Relaxed point defects in Hf3ZrC2 (R-3m)

Each is one defect in a periodic cell, named by the atoms that it adds and removes. Nearby atoms may have rearranged, and its site needn't be the most stable one. Unless it was free, the lattice is the bulk crystal's, which may come from another functional.

P in place of one C atom (C15Hf24PZr8), relaxed in r2SCAN:
48
Lattice="0 7.6133 5.2797 6.5933 -3.8066 5.2797 6.5933 3.8066 -5.2797" pbc="T T T"
Hf 1.81 1.045 -1.298
Hf 11.376 1.045 -1.298
Zr 6.593 3.807 -1.32
Hf 6.593 9.329 -1.298
Hf 4.947 0.96 -1.225
Hf 8.24 0.96 -1.225
Hf 3.305 3.804 -1.225
Hf 9.882 3.804 -1.225
Hf 4.951 6.656 -1.225
Hf 8.235 6.656 -1.225
P 0 0 0
C 3.33 0 0
C 6.593 0 0
C 9.856 0 0
C 1.665 2.884 0
C 4.96 2.863 0.007
C 8.227 2.863 0.007
C 3.297 5.71 0
C 6.593 5.693 0.007
C 4.928 8.536 0
Hf 6.593 1.924 1.237
Hf 4.963 4.748 1.237
Hf 8.224 4.748 1.237
Zr 3.314 1.913 1.309
Zr 9.872 1.913 1.309
Zr 6.593 7.593 1.309
Zr 6.593 0.02 3.971
Hf 4.963 2.865 4.043
Hf 8.224 2.865 4.043
Zr 3.314 5.7 3.971
Hf 6.593 5.689 4.043
Zr 9.872 5.7 3.971
C 4.928 -0.923 5.28
C 3.297 1.903 5.28
C 6.593 1.92 5.272
C 1.665 4.729 5.28
C 4.96 4.75 5.272
C 8.227 4.75 5.272
Hf 4.951 0.957 6.504
Hf 8.235 0.957 6.504
Hf 3.305 3.809 6.504
Hf 9.882 3.809 6.504
Hf 4.947 6.653 6.504
Hf 8.24 6.653 6.504
Hf 6.593 -1.716 6.578
Zr 6.593 3.807 6.599
Hf 1.81 6.568 6.578
Hf 11.376 6.568 6.578
